Relaxed surfaces of AgGaS2 (R-3m)

Miller indices refer to the conventional cell with roughly a = 3.6 Å, c = 18.7 Å. A slab's termination, or an adsorbate's site, needn't be the most stable one. Unless it was free, the lattice is the bulk crystal's, which may come from another functional.

A (11-26) slab (7 Ag, 7 Ga and 14 S atoms), relaxed in r2SCAN with the first 10 atoms held:
28
Lattice="6.184 0 0 2.0613 7.3513 0 0 0 25.0958" pbc="T T F"
Ag 5.153 1.282 10.987
Ga 6.184 4.958 10.987
S 2.061 6.157 11.654
S 1.031 2.891 11.881
Ag 2.061 0.415 12.548
Ga 3.092 4.091 12.548
S 5.153 5.29 13.214
S 4.123 2.024 13.442
Ga 6.184 3.224 14.108
Ag 7.215 6.899 14.108
S 5.269 0.925 7.215
S 4.143 5.64 7.257
Ag 4.704 3.251 7.507
Ga 5.999 6.701 8.105
Ag 0.887 0.921 8.813
S 7.177 4.806 8.778
Ga 3.119 5.561 9.382
S 2.894 0.108 10.043
S 4.178 3.769 10.372
S 2.006 4.413 14.724
S 1.228 0.722 15.053
Ga 3.065 2.62 15.713
S 5.191 3.375 16.318
Ag 5.297 7.261 16.283
Ga 6.369 1.481 16.991
Ag 1.48 4.93 17.589
S 2.041 2.542 17.839
S 7.099 7.257 17.88

A (10-11) slab (10 Ag, 10 Ga and 20 S atoms), relaxed in r2SCAN with the first 18 atoms held:
40
Lattice="6.7486 0 0 1.8889 6.8863 0 0 0 29.665" pbc="T T F"
S 3.327 2.79 11.705
S 4.271 6.233 11.705
Ga 4.319 0.666 12.506
Ga 5.263 4.11 12.506
S 6.255 1.987 13.306
S 7.199 5.43 13.306
Ag 1.889 3.184 14.032
Ag 2.833 6.627 14.032
S 3.327 0.939 14.758
S 4.271 4.382 14.758
Ga 5.263 2.259 15.559
Ga 6.208 5.702 15.559
S 6.255 0.135 16.359
S 7.199 3.579 16.359
Ag 1.889 1.333 17.085
Ag 2.833 4.776 17.085
S 4.271 2.531 17.811
S 5.216 5.974 17.811
S 7.099 5.516 6.888
Ag 1.311 3.365 7.2
Ag 2.506 6.353 7.672
S 2.316 1.316 7.894
S 4.071 4.306 8.456
Ga 6.143 5.236 8.893
Ga 3.719 2.243 9.449
Ag 7.157 1.596 9.499
S 5.048 0.427 10.062
Ag 2.352 5.213 10.403
S 6.911 3.883 10.537
Ga 5.291 0.41 18.434
Ga 6.273 3.791 18.444
S 6.97 1.725 19.592
S 7.885 5.208 19.642
Ag 3.48 4.313 19.756
Ga 6.208 2.19 21.71
S 4.909 4.137 21.741
Ga 6.978 5.176 21.767
Ag 3.067 1.942 22.414
S 5.013 0.447 22.655
S 1.109 3.279 22.876

A (10-17) slab (14 Ag, 14 Ga and 28 S atoms), relaxed in r2SCAN with the first 22 atoms held:
56
Lattice="7.1407 0 0 -1.7852 9.6616 0 0 0 28.7958" pbc="T T F"
S 1.785 2.624 12.002
S 5.356 2.624 12.002
Ga 0 0.942 12.341
Ga 3.57 0.942 12.341
S 0 8.921 12.68
S 3.57 8.921 12.68
Ag 1.785 6.927 13.37
Ag 5.356 6.927 13.37
S 0 4.933 14.059
S 3.57 4.933 14.059
Ga 1.785 3.25 14.398
Ga 5.356 3.25 14.398
S 0 1.568 14.737
S 3.57 1.568 14.737
Ag 0 9.236 15.426
Ag 3.57 9.236 15.426
S 1.785 7.242 16.115
S 5.356 7.242 16.115
Ga 0 5.559 16.454
Ga 3.57 5.559 16.454
S 1.785 3.877 16.794
S 5.356 3.877 16.794
S 3.644 7.04 7.108
S 0.033 7.394 7.737
S 2.725 4.02 8.082
S 6.248 3.927 8.176
Ga 5.364 5.978 8.192
Ga 1.846 6.061 8.206
Ag 4.026 9.169 8.166
Ag 4.69 2.152 8.818
Ag 1.442 2.2 8.9
S 0.259 0.352 9.842
S 3.726 0.122 9.856
Ga -0.038 8.24 10.077
S 5.104 6.577 10.512
Ag 0.037 4.093 10.564
Ag 3.618 4.163 10.579
S 1.557 6.484 10.599
Ga 3.318 8.019 10.611
S 5.584 0.017 18.197
Ag 3.522 2.338 18.217
Ag -0.037 2.408 18.232
Ga 2.037 8.144 18.185
S 0.251 9.585 18.284
Ga 5.393 7.923 18.719
S 3.415 6.379 18.94
S -0.259 6.149 18.954
Ag 5.699 4.301 19.895
Ag 2.451 4.348 19.978
Ga 5.295 0.44 20.59
Ga 1.777 0.523 20.604
S 0.892 2.573 20.62
Ag 1.329 6.993 20.63
S 4.416 2.481 20.714
S 5.323 8.769 21.059
S 1.711 9.123 21.688

A (01-15) slab (12 Ag, 12 Ga and 24 S atoms), relaxed in r2SCAN with the first 18 atoms held:
48
Lattice="7.1407 0 0 1.7852 8.2372 0 0 0 28.873" pbc="T T F"
Ga 3.57 3.651 12.024
Ga 7.141 3.651 12.024
S 3.57 1.291 12.774
S 7.141 1.291 12.774
Ag 1.785 6.802 13.23
Ag 5.356 6.802 13.23
S 1.785 4.077 13.687
S 5.356 4.077 13.687
Ga 1.785 1.716 14.436
Ga 5.356 1.716 14.436
S 3.57 7.594 15.186
S 7.141 7.594 15.186
Ag 3.57 4.868 15.643
Ag 7.141 4.868 15.643
S 3.57 2.142 16.099
S 7.141 2.142 16.099
Ga 1.785 8.019 16.849
Ga 5.356 8.019 16.849
S 1.868 8.156 7.742
S 3.118 4.918 7.822
Ga 6.977 7.435 7.85
S 6.703 5.173 7.873
Ag 3.328 2.497 8.053
S 3.28 0.121 8.296
Ag 6.272 1.697 8.949
Ga 4.84 5.177 9.283
Ga 1.408 4.99 9.368
S 1.712 3.014 10.447
S 5.356 3.245 10.44
Ag 2.403 8.136 10.546
Ag 5.978 8.159 10.689
S 7.548 6.1 11.138
S 3.911 6.091 11.159
S 1.378 5.57 17.735
S 5.015 5.579 17.714
Ag 2.948 3.511 18.184
Ag 6.522 3.534 18.327
S 1.785 0.188 18.433
S 5.428 0.419 18.426
Ga 7.518 6.681 19.505
Ga 4.086 6.493 19.59
Ag 0.868 1.736 19.924
S 3.861 3.312 20.577
Ag 3.812 0.936 20.82
Ga 1.948 4.235 21.023
S 2.223 6.497 21
S 7.057 3.514 21.131
S 5.808 6.752 21.051
